Relaxed structures: TaAlRu3

In TaAlRu3, every Ru atom was replaced by Ir or Pt. Each began in the structure of TaAlRu3, and the atoms and the lattice relaxed within its symmetry.

TaAlRu3 (Cmcm), relaxed in OFR2 (VASP):
{"group": "Cmcm", "cell": {"a": 4.291, "b": 15.563, "c": 4.29}, "sites": [["Al", "4c", 0, 0.3487, 0.25], ["Ru", "4c", 0, 0.0578, 0.75], ["Ru", "4c", 0, 0.2512, 0.75], ["Ru", "4c", 0, 0.4474, 0.75], ["Ta", "4c", 0, 0.15, 0.25]]}

TaAlRu3 (Cmcm), relaxed in r2SCAN+SOC (our DFT code):
{"group": "Cmcm", "cell": {"a": 4.303, "b": 15.596, "c": 4.302}, "sites": [["Al", "4c", 0, 0.3488, 0.25], ["Ru", "4c", 0, 0.0581, 0.75], ["Ru", "4c", 0, 0.2511, 0.75], ["Ru", "4c", 0, 0.4473, 0.75], ["Ta", "4c", 0, 0.1501, 0.25]]}

TaAlRu3 (Cmcm), relaxed in HSE06 (our DFT code):
{"group": "Cmcm", "cell": {"a": 4.289, "b": 15.525, "c": 4.288}, "sites": [["Al", "4c", 0, 0.3493, 0.25], ["Ru", "4c", 0, 0.0579, 0.75], ["Ru", "4c", 0, 0.251, 0.75], ["Ru", "4c", 0, 0.4474, 0.75], ["Ta", "4c", 0, 0.1503, 0.25]]}

TaAlRu3 (Cmcm), relaxed in LDA (SIESTA):
{"group": "Cmcm", "cell": {"a": 4.261, "b": 15.442, "c": 4.261}, "sites": [["Al", "4c", 0, 0.3487, 0.25], ["Ru", "4c", 0, 0.0579, 0.75], ["Ru", "4c", 0, 0.2512, 0.75], ["Ru", "4c", 0, 0.4474, 0.75], ["Ta", "4c", 0, 0.1499, 0.25]]}

TaAlIr3 (Cmcm), relaxed in PBEsol (our DFT code):
{"group": "Cmcm", "cell": {"a": 4.029, "b": 18.194, "c": 4.023}, "sites": [["Al", "4c", 0, 0.3501, 0.25], ["Ir", "4c", 0, 0.0578, 0.75], ["Ir", "4c", 0, 0.2512, 0.75], ["Ir", "4c", 0, 0.4473, 0.75], ["Ta", "4c", 0, 0.1484, 0.25]]}

TaAlIr3 (Cmcm), relaxed in OFR2 (VASP):
{"group": "Cmcm", "cell": {"a": 4.043, "b": 18.144, "c": 4.038}, "sites": [["Al", "4c", 0, 0.35, 0.25], ["Ir", "4c", 0, 0.0581, 0.75], ["Ir", "4c", 0, 0.2511, 0.75], ["Ir", "4c", 0, 0.4467, 0.75], ["Ta", "4c", 0, 0.1483, 0.25]]}

TaAlIr3 (Cmcm), relaxed in r2SCAN+SOC (our DFT code):
{"group": "Cmcm", "cell": {"a": 4.045, "b": 18.204, "c": 4.047}, "sites": [["Al", "4c", 0, 0.1498, 0.25], ["Ir", "4c", 0, 0.0531, 0.75], ["Ir", "4c", 0, 0.2491, 0.75], ["Ir", "4c", 0, 0.4419, 0.75], ["Ta", "4c", 0, 0.3514, 0.25]]}

TaAlIr3 (Cmcm), relaxed in HSE06 (our DFT code):
{"group": "Cmcm", "cell": {"a": 4.052, "b": 18.03, "c": 4.046}, "sites": [["Al", "4c", 0, 0.3508, 0.25], ["Ir", "4c", 0, 0.0582, 0.75], ["Ir", "4c", 0, 0.2505, 0.75], ["Ir", "4c", 0, 0.446, 0.75], ["Ta", "4c", 0, 0.1483, 0.25]]}

TaAlPt3 (Cmcm), relaxed in PBEsol (our DFT code):
{"group": "Cmcm", "cell": {"a": 4.69, "b": 14.142, "c": 4.682}, "sites": [["Al", "4c", 0, 0.3623, 0.25], ["Pt", "4c", 0, 0.0527, 0.75], ["Pt", "4c", 0, 0.2477, 0.75], ["Pt", "4c", 0, 0.4401, 0.75], ["Ta", "4c", 0, 0.1441, 0.25]]}

TaAlPt3 (Cmcm), relaxed in OFR2 (VASP):
{"group": "Cmcm", "cell": {"a": 4.694, "b": 14.155, "c": 4.686}, "sites": [["Al", "4c", 0, 0.3627, 0.25], ["Pt", "4c", 0, 0.0531, 0.75], ["Pt", "4c", 0, 0.2477, 0.75], ["Pt", "4c", 0, 0.44, 0.75], ["Ta", "4c", 0, 0.1442, 0.25]]}

TaAlPt3 (Cmcm), relaxed in r2SCAN+SOC (our DFT code):
{"group": "Cmcm", "cell": {"a": 4.702, "b": 14.205, "c": 4.693}, "sites": [["Al", "4c", 0, 0.3626, 0.25], ["Pt", "4c", 0, 0.0534, 0.75], ["Pt", "4c", 0, 0.2479, 0.75], ["Pt", "4c", 0, 0.44, 0.75], ["Ta", "4c", 0, 0.1442, 0.25]]}

TaAlPt3 (Cmcm), relaxed in HSE06 (our DFT code):
{"group": "Cmcm", "cell": {"a": 4.69, "b": 14.239, "c": 4.681}, "sites": [["Al", "4c", 0, 0.3636, 0.25], ["Pt", "4c", 0, 0.0534, 0.75], ["Pt", "4c", 0, 0.2478, 0.75], ["Pt", "4c", 0, 0.4397, 0.75], ["Ta", "4c", 0, 0.1438, 0.25]]}

TaAlPt3 (Cmcm), relaxed in LDA (SIESTA):
{"group": "Cmcm", "cell": {"a": 4.658, "b": 14.053, "c": 4.649}, "sites": [["Al", "4c", 0, 0.3618, 0.25], ["Pt", "4c", 0, 0.0524, 0.75], ["Pt", "4c", 0, 0.2475, 0.75], ["Pt", "4c", 0, 0.4401, 0.75], ["Ta", "4c", 0, 0.1441, 0.25]]}

TaAlPt3 (Cmcm), held on the lattice of TaAlRu3, relaxed in r2SCAN (our DFT code):
{"group": "Cmcm", "cell": {"a": 4.305, "b": 15.594, "c": 4.302}, "sites": [["Al", "4c", 0, 0.3539, 0.25], ["Pt", "4c", 0, 0.0562, 0.75], ["Pt", "4c", 0, 0.2422, 0.75], ["Pt", "4c", 0, 0.4405, 0.75], ["Ta", "4c", 0, 0.1454, 0.25]]}

TaAlPt3 (Cmcm), held on the lattice of TaAlRu3, relaxed in PBEsol (our DFT code):
{"group": "Cmcm", "cell": {"a": 4.286, "b": 15.536, "c": 4.285}, "sites": [["Al", "4c", 0, 0.3536, 0.25], ["Pt", "4c", 0, 0.0556, 0.75], ["Pt", "4c", 0, 0.2424, 0.75], ["Pt", "4c", 0, 0.4411, 0.75], ["Ta", "4c", 0, 0.1452, 0.25]]}

TaAlPt3 (Cmcm), held on the lattice of TaAlRu3, relaxed in OFR2 (VASP):
{"group": "Cmcm", "cell": {"a": 4.291, "b": 15.563, "c": 4.29}, "sites": [["Al", "4c", 0, 0.3538, 0.25], ["Pt", "4c", 0, 0.0557, 0.75], ["Pt", "4c", 0, 0.2422, 0.75], ["Pt", "4c", 0, 0.4409, 0.75], ["Ta", "4c", 0, 0.1454, 0.25]]}

TaAlPt3 (Cmcm), held on the lattice of TaAlRu3, relaxed in r2SCAN+SOC (our DFT code):
{"group": "Cmcm", "cell": {"a": 4.303, "b": 15.597, "c": 4.301}, "sites": [["Al", "4c", 0, 0.3537, 0.25], ["Pt", "4c", 0, 0.0563, 0.75], ["Pt", "4c", 0, 0.2423, 0.75], ["Pt", "4c", 0, 0.4407, 0.75], ["Ta", "4c", 0, 0.1456, 0.25]]}

TaAlPt3 (Cmcm), held on the lattice of TaAlRu3, relaxed in HSE06 (our DFT code):
{"group": "Cmcm", "cell": {"a": 4.288, "b": 15.526, "c": 4.288}, "sites": [["Al", "4c", 0, 0.3541, 0.25], ["Pt", "4c", 0, 0.0569, 0.75], ["Pt", "4c", 0, 0.243, 0.75], ["Pt", "4c", 0, 0.441, 0.75], ["Ta", "4c", 0, 0.1455, 0.25]]}
